Relaxed structures from a DFT study of gaseous Bi(OMe)2; name: dimethoxobismuth

They can include metastable forms and fragments. An ion may have rearranged or come apart. Learned potentials proposed many of the starting structures.

The neutral form of Bi(OMe)2 (1 Bi, 2 C, 6 H and 2 O atoms, doublet), relaxed in ωB97X-D3(BJ):
11
pbc="F F F"
Bi -1.931 0.804 0.54
C 0.966 0.74 1.353
O -0.023 1.542 0.736
H 0.9 -0.312 1.047
H 1.95 1.12 1.061
H 0.89 0.784 2.447
C -0.52 -0.925 -1.478
O -1.369 -0.963 -0.346
H -1.082 -0.691 -2.391
H 0.283 -0.186 -1.369
H -0.063 -1.913 -1.599

The cation of Bi(OMe)2 (1 Bi, 2 C, 6 H and 2 O atoms, charge +1, singlet), relaxed in ωB97X-D3(BJ):
11
pbc="F F F"
Bi 0.118 -0.463 -1.759
C 0.789 2.154 -0.335
O 0.313 0.796 -0.249
H 1.683 2.236 0.284
H 0.009 2.808 0.057
H 1.028 2.448 -1.362
C -0.798 -1.986 0.752
O -0.553 -1.947 -0.672
H -0.535 -1.043 1.231
H -0.198 -2.8 1.16
H -1.857 -2.202 0.893

The anion of Bi(OMe)2 (1 Bi, 2 C, 6 H and 2 O atoms, charge -1, singlet), relaxed in ωB97X-D3(BJ):
11
pbc="F F F"
Bi -1.834 0.762 0.513
C 1.022 0.857 1.489
O 0.16 1.529 0.624
H 1.177 -0.194 1.194
H 2.009 1.351 1.488
H 0.652 0.844 2.529
C -0.623 -1.022 -1.6
O -1.196 -1.098 -0.331
H -1.301 -0.567 -2.344
H 0.303 -0.425 -1.607
H -0.368 -2.036 -1.953
